Relaxed structures: Cmcm Gd3NbO7(010) on P2/c GdTaO4(001)

1 cell of Gd3NbO7(010) on 2 of GdTaO4(001), with [100] along [110]; the film is strained by +3.4% and −2.7% in the plane and −0.1% along its normal. The learned potential PET-MAD placed the film on the substrate, for up to three pairs of terminations. DFT then relaxed up to 6 Å on each side of the interface, with the rest of the substrate held and the rest of the film rigid, and the same atoms of each slab alone.

The interface (38 Gd, 8 Nb, 112 O and 14 Ta atoms), relaxed in r2SCAN+rVV10:
172
Lattice="5.141 5.4617 0 -5.141 5.4617 0 0 0 56" pbc="T T F"
O 0.25 2.74 7.443
O 0.25 8.201 7.443
O -1.765 5.14 7.626
O 3.376 5.14 7.626
Ta -0.659 3.945 8.49
Gd -3.26 6.756 8.543
Gd 1.881 6.756 8.543
Ta -0.659 9.406 8.49
O -4.474 5.08 9.239
O 0.667 5.08 9.239
O -1.979 2.975 9.58
O -1.979 8.437 9.58
O 0.49 2.45 10.046
O 0.49 7.911 10.046
O -2.045 5.871 10.31
O 3.096 5.871 10.31
Ta -0.859 1.624 11.134
Gd -3.448 4.163 11.125
Gd 1.693 4.163 11.125
Ta -0.859 7.085 11.134
O 0.291 0.396 11.933
O 0.291 5.858 11.933
O -2.212 2.407 12.349
O -2.212 7.868 12.349
O 0.17 3.023 12.553
O 0.17 8.485 12.553
O -2.359 5.005 12.975
O 2.782 5.005 12.975
Ta -1.178 3.785 13.758
Gd -3.748 6.745 13.758
Gd 1.393 6.745 13.758
Ta -1.178 9.247 13.758
O 0.004 5.005 14.54
O 0.004 10.467 14.54
O -2.512 3.068 15.035
O 2.629 3.068 15.035
O -0.153 2.394 15.125
O -0.153 7.856 15.125
O -2.669 5.918 15.62
O 2.472 5.918 15.62
Ta -1.487 1.676 16.403
Gd 1.083 4.179 16.403
Ta -1.487 7.138 16.403
Gd 1.083 9.64 16.403
O -0.306 0.457 17.185
O -0.306 5.918 17.185
O -2.821 7.856 17.68
O 2.32 7.856 17.68
O -0.463 3.068 17.77
O -0.463 8.53 17.77
O -2.978 5.005 18.265
O 2.163 5.005 18.265
Gd 0.774 1.283 19.047
Ta -1.797 3.785 19.047
Ta 3.344 3.785 19.047
Gd 0.774 6.745 19.047
O -0.615 5.005 19.83
O 4.526 5.005 19.83
O 2.013 3.045 20.295
O 1.994 8.493 20.273
O -0.766 7.846 20.435
O -0.762 2.429 20.467
O -3.255 5.867 20.88
O 1.856 5.886 20.932
Ta -2.109 7.096 21.686
Ta 3.007 7.141 21.676
Gd 0.439 9.633 21.671
Gd 0.52 4.154 21.761
O 4.188 5.929 22.461
O -0.965 5.845 22.568
O 1.686 2.392 22.835
O 1.69 7.941 22.841
O -1.06 8.485 23.065
O -1.017 3.041 23.259
O -3.705 5.106 23.551
O 1.582 4.928 23.784
Gd 0.132 1.291 24.292
Ta -2.365 4.034 24.294
Gd 0.286 6.771 24.3
Ta 2.885 3.682 24.483
O 4.001 5.043 25.228
O -1.459 5.263 25.31
O 1.635 2.559 25.447
O 1.849 8.439 25.474
O -0.959 7.96 25.665
Gd -2.282 6.855 27.146
Gd 0.191 9.251 27.131
O -3.63 5.333 27.966
O 3.804 5.109 28.227
O -0.724 5.533 28.216
O 1.521 2.844 28.405
O 1.525 7.787 28.357
O -1.04 8.054 28.683
Nb 2.744 3.919 29.415
Nb 0.326 6.719 29.401
Gd 0.103 0.942 29.498
Gd -2.182 4.238 29.48
O 1.535 5.324 30.1
O -1.045 2.596 30.618
O 3.995 4.956 30.793
O -3.606 5.318 30.83
O -0.932 5.686 30.781
O 0.834 7.782 30.938
O 2.243 2.87 30.959
Gd 0.368 4.04 31.893
Gd 2.695 6.603 31.895
Gd -2.361 6.588 32.297
Gd 0.288 9.512 32.297
O 1.532 5.32 33.293
O 1.059 2.458 33.421
O -1.141 4.875 33.439
O 4.208 5.767 33.441
O -1.038 8.052 33.368
O 2.007 8.179 33.425
O -3.61 5.32 34.033
Nb 0.249 1.226 34.735
Nb -2.322 3.956 34.734
Gd 2.822 3.957 34.735
Gd 0.248 6.685 34.733
O -1.039 2.588 35.435
O 1.431 2.142 36.028
O -1.508 5.189 36.046
O 4.579 5.451 36.045
O 1.64 8.504 36.03
O 1.533 5.321 36.099
O -1.036 8.051 36.174
Gd 0.156 3.856 37.178
Gd 2.911 6.784 37.177
Gd -2.229 6.783 37.561
Gd 0.155 9.319 37.559
O -1.038 2.589 38.562
O -3.608 5.321 38.637
O 1.637 3.036 38.71
O 3.63 5.189 38.69
O -0.563 5.448 38.694
O 1.43 7.606 38.708
O -1.039 8.051 39.302
Gd 0.251 1.227 40.004
Gd -2.322 3.954 40.002
Nb 2.82 3.957 40.004
Nb 0.248 6.687 40.003
O 1.531 5.319 40.704
O 2.008 2.72 41.314
O 4.002 4.873 41.297
O -0.931 5.773 41.299
O 1.062 7.92 41.315
O -1.037 2.59 41.368
O -3.607 5.32 41.443
Gd 0.279 4.049 42.444
Gd 2.785 6.593 42.444
Gd -2.431 6.601 42.801
Gd 0.356 9.503 42.801
O 0.871 2.324 43.765
O 1.532 5.321 43.849
O 2.191 8.316 43.766
O -1.138 4.981 43.905
O 4.2 5.661 43.906
O -1.039 8.052 44.116
O -3.611 5.322 44.531
Gd 2.966 4.271 45.196
Gd 0.102 6.373 45.195
Nb 0.362 1.253 45.284
Nb -2.44 3.932 45.282
O -1.038 2.591 45.839
O 1.524 2.302 46.378
O 1.54 8.341 46.375
O -1.342 5.103 46.47
O 4.405 5.542 46.472
O 1.531 5.322 46.724
Gd 0.123 3.721 47.439
Gd 2.939 6.921 47.439
O -1.035 2.587 48.721

The strained slab of Cmcm Gd3NbO7(010) alone (24 Gd, 8 Nb and 56 O atoms), relaxed in r2SCAN+rVV10:
88
Lattice="5.141 5.4617 0 -5.141 5.4617 0 0 0 35.84" pbc="T T F"
O -1.018 8.052 6.431
Gd -2.203 6.939 7.748
Gd 0.167 9.165 7.749
O -3.589 5.321 8.519
O 3.819 5.096 8.761
O -0.715 5.546 8.761
O 1.554 2.908 8.874
O 1.551 7.735 8.876
O -1.019 8.052 9.368
Gd 0.133 0.926 10.031
Nb 2.746 3.939 9.966
Gd -2.17 4.253 10.031
Nb 0.357 6.704 9.967
O 1.552 5.321 10.699
O -1.019 2.59 11.155
O 4.017 4.956 11.336
O -0.913 5.686 11.335
O -3.589 5.32 11.39
O 2.217 2.845 11.474
O 0.885 7.795 11.476
Gd 0.377 4.036 12.45
Gd 2.727 6.605 12.452
Gd -2.347 6.592 12.844
Gd 0.309 9.511 12.845
O 1.55 5.32 13.845
O -1.02 8.052 13.92
O 1.077 2.458 13.973
O -1.123 4.875 13.992
O 4.226 5.767 13.993
O 2.025 8.18 13.977
O -3.592 5.321 14.585
Nb 0.267 1.226 15.287
Nb -2.304 3.956 15.286
Gd 2.84 3.958 15.287
Gd 0.266 6.685 15.286
O -1.021 2.588 15.987
O 1.449 2.143 16.58
O -1.49 5.19 16.598
O 4.596 5.451 16.597
O 1.657 8.505 16.582
O 1.551 5.321 16.652
O -1.018 8.051 16.726
Gd 0.174 3.856 17.73
Gd 2.928 6.784 17.729
Gd -2.211 6.784 18.113
Gd 0.173 9.32 18.112
O -1.02 2.589 19.114
O 3.648 5.189 19.242
O -3.591 5.321 19.189
O -0.545 5.449 19.246
O 1.655 3.036 19.262
O 1.447 7.606 19.261
O -1.021 8.052 19.854
Gd 0.269 1.227 20.556
Gd -2.305 3.954 20.555
Nb 2.838 3.957 20.556
Nb 0.266 6.687 20.555
O 1.549 5.319 21.256
O 4.019 4.873 21.849
O -1.019 2.59 21.921
O 2.026 2.72 21.866
O -0.913 5.774 21.851
O 1.08 7.921 21.867
O -3.589 5.32 21.995
Gd 0.297 4.05 22.997
Gd 2.803 6.593 22.996
Gd -2.413 6.601 23.353
Gd 0.374 9.504 23.353
O 0.889 2.325 24.317
O 2.209 8.316 24.318
O 1.55 5.321 24.401
O -1.12 4.982 24.457
O 4.218 5.662 24.458
O -1.021 8.053 24.668
O -3.593 5.322 25.084
Gd 2.984 4.271 25.748
Gd 0.12 6.373 25.747
Nb 0.38 1.254 25.836
Nb -2.422 3.932 25.834
O -1.02 2.591 26.391
O 1.542 2.303 26.931
O 1.558 8.341 26.927
O -1.324 5.103 27.022
O 4.423 5.543 27.024
O 1.549 5.322 27.276
Gd 0.141 3.722 27.991
Gd 2.957 6.921 27.991
O -1.017 2.587 29.273
